Relaxed surfaces of TaRu3 (P-6m2)

Miller indices refer to the conventional cell with roughly a = 2.8 Å, c = 8.9 Å. A slab's termination, or an adsorbate's site, needn't be the most stable one. Unless it was free, the lattice is the bulk crystal's, which may come from another functional.

A (0001) slab (3 Ru and 1 Ta atoms), relaxed in RPBE with the first 2 atoms held:
4
Lattice="2.7877 0 0 -1.3938 2.4142 0 0 0 21.7947" pbc="T T F"
Ru 0 0 6.284
Ru 0 1.609 8.31
Ta 0 0 10.71
Ru 0 1.609 12.891

A (0001) slab with H added as an adsorbate (1 H, 21 Ru and 7 Ta atoms), relaxed in RPBE with the first 14 atoms held:
29
Lattice="-1.3938 7.2426 0 -6.9692 2.4142 0 0 0 21.7947" pbc="T T F"
Ru -2.788 1.609 6.412
Ru -6.969 4.024 6.412
Ru -4.182 4.024 6.412
Ru -1.394 4.024 6.412
Ru -5.575 6.438 6.412
Ru -2.788 6.438 6.412
Ru -6.969 8.852 6.412
Ta 0 0 8.592
Ta -4.182 2.414 8.592
Ta -1.394 2.414 8.592
Ta -5.575 4.828 8.592
Ta -2.788 4.828 8.592
Ta -6.969 7.243 8.592
Ta -4.182 7.243 8.592
Ru -2.791 1.608 11.002
Ru -6.969 4.027 11.002
Ru -4.182 4.024 10.994
Ru -1.392 4.028 10.982
Ru -5.58 6.437 10.982
Ru -2.785 6.436 11.002
Ru -6.966 8.848 10.982
Ru -0.008 0.008 13.036
Ru -4.193 2.418 13.015
Ru -1.397 2.404 13.036
Ru -5.566 4.836 13.015
Ru -2.785 4.817 13.015
Ru -6.969 7.243 13.018
Ru -4.171 7.245 13.036
H -1.394 0.805 14.111

A (0001) slab with H added as an adsorbate (1 H, 21 Ru and 7 Ta atoms), relaxed in RPBE with the first 14 atoms held:
29
Lattice="-1.3938 7.2426 0 -6.9692 2.4142 0 0 0 21.7947" pbc="T T F"
Ru -2.788 1.609 6.412
Ru -6.969 4.024 6.412
Ru -4.182 4.024 6.412
Ru -1.394 4.024 6.412
Ru -5.575 6.438 6.412
Ru -2.788 6.438 6.412
Ru -6.969 8.852 6.412
Ta 0 0 8.592
Ta -4.182 2.414 8.592
Ta -1.394 2.414 8.592
Ta -5.575 4.828 8.592
Ta -2.788 4.828 8.592
Ta -6.969 7.243 8.592
Ta -4.182 7.243 8.592
Ru -2.788 1.609 10.994
Ru -6.97 4.027 10.982
Ru -4.184 4.022 10.982
Ru -1.391 4.022 10.985
Ru -5.572 6.437 10.982
Ru -2.79 6.436 10.985
Ru -6.969 8.855 10.985
Ru -6.95 2.408 13.007
Ru -4.21 2.437 13.042
Ru -1.36 2.427 13.042
Ru -5.575 4.828 13.003
Ru -2.792 4.848 13.007
Ru -6.984 7.229 13.007
Ru -4.187 7.207 13.042
H -2.788 1.609 14.007

A (0001) slab with H added as an adsorbate (1 H, 21 Ru and 7 Ta atoms), relaxed in RPBE with the first 14 atoms held:
29
Lattice="-1.3938 7.2426 0 -6.9692 2.4142 0 0 0 21.7947" pbc="T T F"
Ru 0 0 6.284
Ru -4.182 2.414 6.284
Ru -1.394 2.414 6.284
Ru -5.575 4.828 6.284
Ru -2.788 4.828 6.284
Ru -6.969 7.243 6.284
Ru -4.182 7.243 6.284
Ru -2.788 1.609 8.31
Ru -6.969 4.024 8.31
Ru -4.182 4.024 8.31
Ru -1.394 4.024 8.31
Ru -5.575 6.438 8.31
Ru -2.788 6.438 8.31
Ru -6.969 8.852 8.31
Ta -6.967 2.415 10.692
Ta -1.397 2.409 10.698
Ta -5.568 4.828 10.698
Ta -2.787 4.826 10.692
Ta -6.972 7.248 10.698
Ta -4.183 7.244 10.692
Ta -4.181 2.414 10.806
Ru -2.787 6.438 12.85
Ru -2.717 1.556 12.94
Ru -6.972 4.033 12.865
Ru -1.384 4.022 12.865
Ru -4.17 4.111 12.94
Ru -5.581 6.431 12.865
Ru -7.05 8.818 12.94
H -4.182 2.414 13.752
